Relaxed surfaces of Ba3V2O7 (I4/mmm)

Miller indices refer to the conventional cell with roughly a = 4.0 Å, c = 20.7 Å. A slab's termination, or an adsorbate's site, needn't be the most stable one. Unless it was free, the lattice is the bulk crystal's, which may come from another functional.

A (001) slab with CO added as an adsorbate (12 Ba, 1 C, 29 O and 8 V atoms), relaxed in r2SCAN+U with the first 20 atoms held:
50
Lattice="5.6997 5.6997 0 -5.6997 5.6997 0 0 0 23.3937" pbc="T T F"
O 0.001 0.012 6.651
O -2.852 2.856 6.671
Ba -0.01 2.855 6.73
O 2.851 2.861 6.671
Ba -2.855 5.699 6.73
O -0.005 5.706 6.657
Ba 2.838 5.702 6.732
Ba -0.008 8.547 6.731
V 5.688 5.698 8.446
O 1.418 1.428 8.485
V 2.836 2.846 8.486
O -1.424 4.285 8.488
O 1.41 4.281 8.488
O 4.282 4.291 8.488
V -0.011 5.698 8.461
O -1.43 7.121 8.487
O 1.415 7.124 8.487
O 4.274 7.119 8.487
V 2.84 8.548 8.49
O 1.409 9.984 8.486
O -2.853 2.855 10.414
O 2.848 2.858 10.439
Ba -2.861 5.694 10.449
Ba 2.839 5.706 10.448
O 0.001 0.009 10.473
Ba -0.018 2.85 10.453
O -0.004 5.705 10.462
Ba -0.003 8.55 10.451
O 1.435 1.446 12.407
V 2.831 2.848 12.411
O -1.436 4.28 12.406
O 1.424 4.266 12.408
O 4.267 4.278 12.407
V -0.018 5.698 12.413
V 5.681 5.696 12.403
O -1.44 7.13 12.406
O 1.429 7.139 12.405
O 4.257 7.128 12.406
V 2.836 8.547 12.45
O 1.425 9.964 12.405
O 0.005 0.007 14.215
Ba 0 2.847 14.188
O -2.847 2.856 14.24
Ba -2.864 5.696 14.168
O 0.002 5.711 14.218
Ba 2.843 5.706 14.168
O -2.831 8.564 14.246
Ba -0.012 8.555 14.175
C 2.274 2.842 16.601
O -2.406 8.533 17.104

A (001) slab with H2O added as an adsorbate (12 Ba, 2 H, 29 O and 8 V atoms), relaxed in r2SCAN+U with the first 20 atoms held:
51
Lattice="5.6997 5.6997 0 -5.6997 5.6997 0 0 0 23.3937" pbc="T T F"
O 0.001 0.012 6.651
O -2.852 2.856 6.671
Ba -0.01 2.855 6.73
O 2.851 2.861 6.671
Ba -2.855 5.699 6.73
O -0.005 5.706 6.657
Ba 2.838 5.702 6.732
Ba -0.008 8.547 6.731
V 5.688 5.698 8.446
O 1.418 1.428 8.485
V 2.836 2.846 8.486
O -1.424 4.285 8.488
O 1.41 4.281 8.488
O 4.282 4.291 8.488
V -0.011 5.698 8.461
O -1.43 7.121 8.487
O 1.415 7.124 8.487
O 4.274 7.119 8.487
V 2.84 8.548 8.49
O 1.409 9.984 8.486
Ba 0.008 2.816 10.444
O 2.85 2.861 10.411
Ba -2.893 5.718 10.444
O 2.841 8.552 10.416
O -0.001 0.009 10.472
O 0.014 5.726 10.486
Ba 2.851 5.675 10.46
Ba -0.033 8.561 10.461
V 2.822 8.529 12.339
O 1.441 1.451 12.414
O -1.477 4.232 12.384
O 1.402 4.258 12.402
O 4.274 4.283 12.402
V -0.091 5.616 12.401
V 5.657 5.664 12.436
O -1.454 7.114 12.404
O 4.25 7.143 12.435
O 1.431 9.963 12.435
V 2.829 2.839 12.462
O 1.552 7.261 12.505
O 0.006 0.017 14.236
Ba 0.003 2.818 14.218
O 2.866 2.882 14.249
Ba -2.892 5.714 14.221
O -0.034 5.676 14.153
Ba 2.806 5.689 14.306
Ba -0.024 8.511 14.303
O -2.667 3.044 14.464
H 2.557 8.272 15.211
O 1.643 7.361 16.167
H 1.819 7.537 17.093

A (001) slab (12 Ba, 28 O and 8 V atoms), relaxed in r2SCAN+U with the first 20 atoms held:
48
Lattice="5.6997 5.6997 0 -5.6997 5.6997 0 0 0 23.3937" pbc="T T F"
O 0.001 0.012 6.651
O -2.852 2.856 6.671
Ba -0.01 2.855 6.73
O 2.851 2.861 6.671
Ba -2.855 5.699 6.73
O -0.005 5.706 6.657
Ba 2.838 5.702 6.732
Ba -0.008 8.547 6.731
V 5.688 5.698 8.446
O 1.418 1.428 8.485
V 2.836 2.846 8.486
O -1.424 4.285 8.488
O 1.41 4.281 8.488
O 4.282 4.291 8.488
V -0.011 5.698 8.461
O -1.43 7.121 8.487
O 1.415 7.124 8.487
O 4.274 7.119 8.487
V 2.84 8.548 8.49
O 1.409 9.984 8.486
Ba -0.01 2.849 10.448
O -2.854 2.856 10.42
O 2.847 2.859 10.423
Ba -2.86 5.698 10.446
Ba 2.84 5.698 10.447
Ba -0.01 8.548 10.447
O 0 0.009 10.478
O -0.004 5.708 10.466
O 1.433 1.441 12.405
V 2.836 2.842 12.439
O -1.431 4.277 12.408
O 1.418 4.271 12.407
O 4.269 4.277 12.407
V -0.014 5.692 12.411
V 5.684 5.691 12.4
O -1.442 7.131 12.407
O 1.431 7.139 12.406
O 4.256 7.132 12.406
V 2.836 8.543 12.444
O 1.421 9.966 12.407
O 0.001 0.013 14.222
Ba -0.008 2.844 14.163
O -2.85 2.862 14.241
O 2.849 2.864 14.239
Ba -2.864 5.7 14.164
O -0.003 5.712 14.224
Ba 2.843 5.697 14.163
Ba -0.01 8.55 14.163
